Relaxed surfaces of Ni26In8N8Ga3Pd2Mg (Pm)

Miller indices refer to the conventional cell with roughly a = 7.7 Å, b = 7.5 Å, c = 10.0 Å, beta = 100.8°. A slab's termination, or an adsorbate's site, needn't be the most stable one. Unless it was free, the lattice is the bulk crystal's, which may come from another functional.

A (001) slab (6 Ga, 16 In, 2 Mg, 16 N, 52 Ni and 4 Pd atoms), relaxed in r2SCAN with the first 36 atoms held:
96
Lattice="7.5309 0 0 0 7.6583 0 0 0 32.1342" pbc="T T F"
Ni 1.887 3.809 13.111
Ni 5.644 3.809 13.111
In 0 5.728 13.15
Ni 1.883 0 13.161
Ni 5.647 0 13.161
In 0 1.909 13.17
In 3.765 1.907 13.161
In 3.765 5.73 13.164
N 1.88 3.828 15.015
N 5.651 3.828 15.015
Ni 1.886 1.928 15.122
Ni 5.645 1.928 15.122
Ni 0 3.823 15.107
Ni 3.765 3.815 15.09
Ni 1.882 5.715 15.115
Ni 5.649 5.715 15.115
Ni 0 7.638 15.082
N 1.875 7.641 15.107
N 5.656 7.641 15.107
Ni 3.765 7.654 15.08
Mg 0 5.776 17.048
Ni 1.842 7.649 17.012
Ni 5.689 7.649 17.012
In 3.765 1.799 17.111
In 0 1.873 17.056
In 3.765 5.866 17.102
Pd 1.988 3.843 17.381
Pd 5.543 3.843 17.381
Ni 1.864 1.595 19.134
Ni 5.667 1.595 19.134
In 0 3.89 19.214
Ni 1.9 6.034 19.173
Ni 5.631 6.034 19.173
Ga 0 7.611 19.153
Ga 3.765 0.004 19.303
Ga 3.765 3.882 19.26
In 3.765 0.155 6.996
In 3.765 3.64 6.981
In 0 3.675 6.987
Mg 0 0.102 7.104
Pd 2.069 5.709 7.445
Pd 5.462 5.709 7.445
Ni 1.907 1.926 7.724
Ni 5.624 1.926 7.724
In 0 5.74 9.233
Ga 0 1.882 9.327
Ni 1.93 0.032 9.362
Ni 5.6 0.032 9.362
Ga 3.765 1.903 9.381
Ni 1.939 3.787 9.367
Ni 5.592 3.787 9.367
Ga 3.765 5.741 9.369
Ni 1.873 1.9 11.115
Ni 5.658 1.9 11.115
Ni 1.92 5.741 11.149
Ni 5.611 5.741 11.149
Ni 0 0.013 11.223
Ni 0 3.794 11.192
N 1.88 3.822 11.207
Ni 3.765 3.811 11.199
N 5.651 3.822 11.207
N 1.882 7.649 11.23
N 5.649 7.649 11.23
Ni 3.765 7.655 11.214
Ni 3.765 1.99 20.911
Ni 0 1.927 20.972
N 1.881 1.927 21.029
N 5.65 1.927 21.029
Ni 1.943 3.844 21.024
Ni 5.588 3.844 21.024
Ni 3.765 5.716 20.975
Ni 0 5.779 21.02
Ni 1.879 0.018 21.114
Ni 5.652 0.018 21.114
N 1.883 5.764 21.066
N 5.648 5.764 21.066
In 3.765 0.022 22.984
Ni 1.884 1.928 22.962
Ni 5.647 1.928 22.962
In 0 3.841 22.952
Ni 1.886 5.762 22.983
Ni 5.645 5.762 22.983
In 0 0.02 23.071
In 3.765 3.842 23.054
Ni 3.765 1.875 24.846
Ni 0 1.996 24.847
Ni 1.819 3.845 24.839
Ni 5.712 3.845 24.839
Ni 1.945 0.017 24.866
Ni 5.586 0.017 24.866
N 1.882 1.933 24.922
N 5.649 1.933 24.922
Ni 0 5.691 24.851
N 1.882 5.758 24.937
Ni 3.765 5.82 24.854
N 5.649 5.758 24.937

A (100) slab (6 Ga, 16 In, 2 Mg, 16 N, 52 Ni and 4 Pd atoms), relaxed in r2SCAN with the first 38 atoms held:
96
Lattice="7.5309 0 0 0 10.0211 0 0 0 28.9362" pbc="T T F"
Ni 1.895 2.216 11.636
Ni 5.636 2.216 11.636
In 0 0.35 12.001
In 3.765 0.359 11.998
Ni 1.886 8.458 12.387
Ni 5.645 8.458 12.387
In 3.765 6.479 12.634
In 0 6.548 12.697
Ni 1.864 4.455 12.813
Ni 5.667 4.455 12.813
Ni 0 2.707 13.503
N 1.881 2.669 13.498
N 5.65 2.669 13.498
Ni 3.765 2.791 13.541
Ni 1.887 0.766 13.856
Ni 5.644 0.766 13.856
Ni 0 8.829 14.244
Ni 3.765 8.844 14.234
N 1.88 8.92 14.232
N 5.651 8.92 14.232
Pd 1.988 6.599 14.692
Pd 5.543 6.599 14.692
In 0 4.807 15.082
Ga 3.765 4.761 15.083
Ni 1.932 3.027 15.384
Ni 5.599 3.027 15.384
In 0 1.088 15.748
In 3.765 1.074 15.753
Ni 1.882 9.176 16.105
Ni 5.649 9.176 16.105
Mg 0 7.289 16.528
In 3.765 7.253 16.627
Ni 3.765 3.418 17.211
Ni 1.9 5.251 17.181
Ni 5.631 5.251 17.181
N 1.883 3.334 17.275
N 5.648 3.334 17.275
Ni 0 3.373 17.269
Ga 3.765 2.421 7
In 0 2.933 7.076
Pd 2.235 4.3 7.256
Pd 5.295 4.3 7.256
In 0 9.527 7.942
Ni 1.88 1.434 8.013
Ni 5.651 1.434 8.013
In 3.765 9.532 7.968
Mg 0 5.743 8.618
In 3.765 5.947 8.679
Ni 1.89 7.842 8.701
Ni 5.641 7.842 8.701
Ni 1.88 3.801 9.743
Ni 5.651 3.801 9.743
Ni 0 1.91 9.762
N 1.879 1.91 9.776
Ni 3.765 1.92 9.751
N 5.651 1.91 9.776
Ni 1.877 10.011 10.162
Ni 5.654 10.011 10.162
Ni 0 8.068 10.48
N 1.874 8.106 10.497
Ni 3.765 8.086 10.517
N 5.657 8.106 10.497
Ni 1.867 6.194 10.746
Ni 5.664 6.194 10.746
Ga 0 4.223 11.139
Ga 3.765 4.124 11.178
Ni 1.855 1.419 17.638
Ni 5.676 1.419 17.638
N 1.872 9.503 18.023
N 5.659 9.503 18.023
Ni 0 9.581 18.009
Ni 3.765 9.553 18.004
Ni 1.84 7.658 18.405
Ni 5.691 7.658 18.405
Ga 0 5.656 18.74
Ga 3.765 5.518 18.813
Ni 1.855 3.678 19.134
Ni 5.676 3.678 19.134
In 3.765 1.826 19.43
In 0 1.831 19.559
Ni 1.861 9.811 19.952
Ni 5.67 9.811 19.952
Ni 1.896 5.898 20.293
Ni 5.635 5.898 20.293
In 0 7.878 20.521
In 3.765 7.902 20.475
Ni 0 4.244 20.856
Ni 3.765 4.165 20.923
N 1.873 4.165 20.989
N 5.658 4.165 20.989
Ni 2.028 2.31 21.299
Ni 5.503 2.31 21.299
Ni 0 0.33 21.615
Ni 3.765 0.467 21.588
N 1.869 0.529 21.659
N 5.662 0.529 21.659
